Relaxed point defects in WC (P-6m2)

Each is one defect in a periodic cell, named by the atoms that it adds and removes. Nearby atoms may have rearranged, and its site needn't be the most stable one. Unless it was free, the lattice is the bulk crystal's, which may come from another functional.

Ag in place of one W atom (AgC32W31), relaxed in r2SCAN:
64
Lattice="-7.2811 2.5223 -5.6716 1.4562 7.5668 -5.6716 7.2811 -2.5223 -5.6716" pbc="T T T"
C 4.362 4.207 -12.756
C 0.014 6.734 -12.771
C 2.903 6.735 -12.772
C 1.463 4.206 -12.741
W -1.438 2.533 -11.343
W 1.439 2.533 -11.343
W -2.908 5.047 -11.343
W 0.006 5.049 -11.343
W 2.905 5.05 -11.343
W 5.82 5.022 -11.343
W -4.35 7.577 -11.343
W -1.449 7.57 -11.343
C 2.906 1.678 -9.935
C -0.001 1.81 -9.854
C 7.165 4.137 -9.856
C -1.463 4.208 -9.931
C 1.463 4.206 -9.945
C 4.362 4.207 -9.93
C -2.912 6.718 -9.931
C 0.014 6.734 -9.916
C 2.903 6.735 -9.915
C -4.258 9.183 -9.854
W 0 0 -8.534
W 2.913 0.003 -8.506
W 5.824 0.004 -8.509
W -1.457 2.527 -8.505
W 1.459 2.521 -8.506
W 4.366 2.521 -8.506
W 7.277 2.525 -8.506
W -2.915 5.043 -8.509
W -0.004 5.047 -8.509
W 2.916 5.042 -8.509
W 5.825 5.04 -8.506
W -4.365 7.564 -8.505
W -1.456 7.562 -8.509
C 7.28 -0.713 -7.161
C -0.116 6.659 -7.159
C 3.023 6.661 -7.161
C 4.372 -0.844 -7.077
C -2.907 1.686 -7.07
C 0.003 1.669 -7.1
C 2.913 1.682 -7.077
C 5.818 1.686 -7.084
C -4.375 4.2 -7.079
C -1.457 4.196 -7.085
C 1.455 4.208 -7.077
C 4.369 4.196 -7.084
W 0.002 0.001 -5.672
W 2.914 0.003 -5.672
W -4.368 2.502 -5.672
W -1.455 2.514 -5.672
W 1.46 2.522 -5.672
W -2.916 5.042 -5.672
W -0.022 5.051 -5.672
C 4.372 -0.844 -4.266
C -2.907 1.686 -4.273
C 2.913 1.682 -4.266
C -1.457 4.196 -4.259
C 1.455 4.208 -4.266
C 0.003 1.669 -4.243
W 0 0 -2.809
W 2.913 0.003 -2.837
W 1.459 2.521 -2.837
Ag 0 0 0
